Relaxed crystal structures

Ba4Mo3O10 (I4/mmm), relaxed in r2SCAN:
{"group": "I4/mmm", "cell": {"a": 4.044, "c": 29.759}, "sites": [["Ba", "4e", 0, 0, 0.297], ["Ba", "4e", 0, 0, 0.4316], ["Mo", "2a", 0, 0, 0], ["Mo", "4e", 0, 0, 0.1375], ["O", "4c", 0, 0.5, 0], ["O", "4e", 0, 0, 0.0679], ["O", "4e", 0, 0, 0.2064], ["O", "8g", 0, 0.5, 0.1373]]}

Ba4Mo3O10 (P21), relaxed in r2SCAN:
{"group": "P2_1", "cell": {"a": 5.88, "b": 13.159, "c": 7.333, "beta": 113.44}, "sites": [["Ba", "2a", 0.0129, 0, 0.0244], ["Ba", "2a", 0.2167, 0.7413, 0.4228], ["Ba", "2a", 0.2879, 0.4676, 0.5792], ["Ba", "2a", 0.4843, 0.209, 0.9785], ["Mo", "2a", 0.1191, 0.2593, 0.2473], ["Mo", "2a", 0.2531, 0.1024, 0.5052], ["Mo", "2a", 0.3748, 0.9545, 0.7488], ["O", "2a", 0.0301, 0.7534, 0.0327], ["O", "2a", 0.0919, 0.6456, 0.7145], ["O", "2a", 0.1243, 0.8606, 0.7453], ["O", "2a", 0.1382, 0.0728, 0.7369], ["O", "2a", 0.2305, 0.9477, 0.4293], ["O", "2a", 0.2779, 0.2587, 0.568], ["O", "2a", 0.3622, 0.1399, 0.2744], ["O", "2a", 0.3751, 0.3527, 0.2569], ["O", "2a", 0.3987, 0.5672, 0.2793], ["O", "2a", 0.4648, 0.4609, 0.9675]]}

Ba4Mo3O10 (P21), no spin, relaxed in r2SCAN:
{"group": "P2_1", "cell": {"a": 5.891, "b": 13.126, "c": 7.319, "beta": 113.53}, "sites": [["Ba", "2a", 0.015, 0, 0.0154], ["Ba", "2a", 0.2188, 0.7417, 0.4208], ["Ba", "2a", 0.2867, 0.4673, 0.5887], ["Ba", "2a", 0.4961, 0.2164, 0.99], ["Mo", "2a", 0.1273, 0.2606, 0.2526], ["Mo", "2a", 0.2545, 0.0964, 0.5123], ["Mo", "2a", 0.3669, 0.957, 0.7403], ["O", "2a", 0.0403, 0.7544, 0.0201], ["O", "2a", 0.0785, 0.637, 0.6998], ["O", "2a", 0.1039, 0.8657, 0.7234], ["O", "2a", 0.1646, 0.0885, 0.7537], ["O", "2a", 0.2568, 0.9505, 0.4147], ["O", "2a", 0.2812, 0.2538, 0.5648], ["O", "2a", 0.3637, 0.1416, 0.2864], ["O", "2a", 0.3843, 0.3547, 0.2618], ["O", "2a", 0.3943, 0.5727, 0.2811], ["O", "2a", 0.4866, 0.4545, 0.9683]]}

LaMoO4 (C2/c), relaxed in r2SCAN:
{"group": "C2/c", "cell": {"a": 7.209, "b": 11.569, "c": 5.153, "beta": 129.81}, "sites": [["La", "4e", 0, 0.1329, 0.25], ["Mo", "4e", 0, 0.5972, 0.25], ["O", "8f", 0.1371, 0.2987, 0.6438], ["O", "8f", 0.2316, 0.4653, 0.1847]]}

LaMoO4 (P21/c), relaxed in r2SCAN:
{"group": "P2_1/n", "cell": {"a": 7.053, "b": 11.371, "c": 4.941, "beta": 125.79}, "sites": [["La", "4e", 0.0224, 0.1373, 0.2166], ["Mo", "4e", 0.9715, 0.58, 0.2716], ["O", "4e", 0.256, 0.5381, 0.7197], ["O", "4e", 0.7847, 0.5357, 0.8095], ["O", "4e", 0.8543, 0.692, 0.3844], ["O", "4e", 0.1239, 0.6968, 0.1755]]}

ScMoO4 (P-1), relaxed in r2SCANh:
{"group": "P-1", "cell": {"a": 4.811, "b": 5.578, "c": 5.107, "alpha": 88.27, "beta": 94.74, "gamma": 91.36}, "sites": [["Sc", "2i", 0.51, 0.6604, 0.2317], ["Mo", "2i", 0.9824, 0.1379, 0.2844], ["O", "2i", 0.2455, 0.8703, 0.4271], ["O", "2i", 0.7984, 0.8916, 0.0797], ["O", "2i", 0.2506, 0.3576, 0.3911], ["O", "2i", 0.7285, 0.3722, 0.109]]}

ScMoO4 (Pbcn), relaxed in r2SCANh:
{"group": "Pbcn", "cell": {"a": 4.732, "b": 5.732, "c": 10.103}, "sites": [["Sc", "4a", 0, 0, 0], ["Mo", "4c", 0, 0.342, 0.25], ["O", "8d", 0.2024, 0.282, 0.0921], ["O", "8d", 0.2399, 0.0562, 0.3251]]}
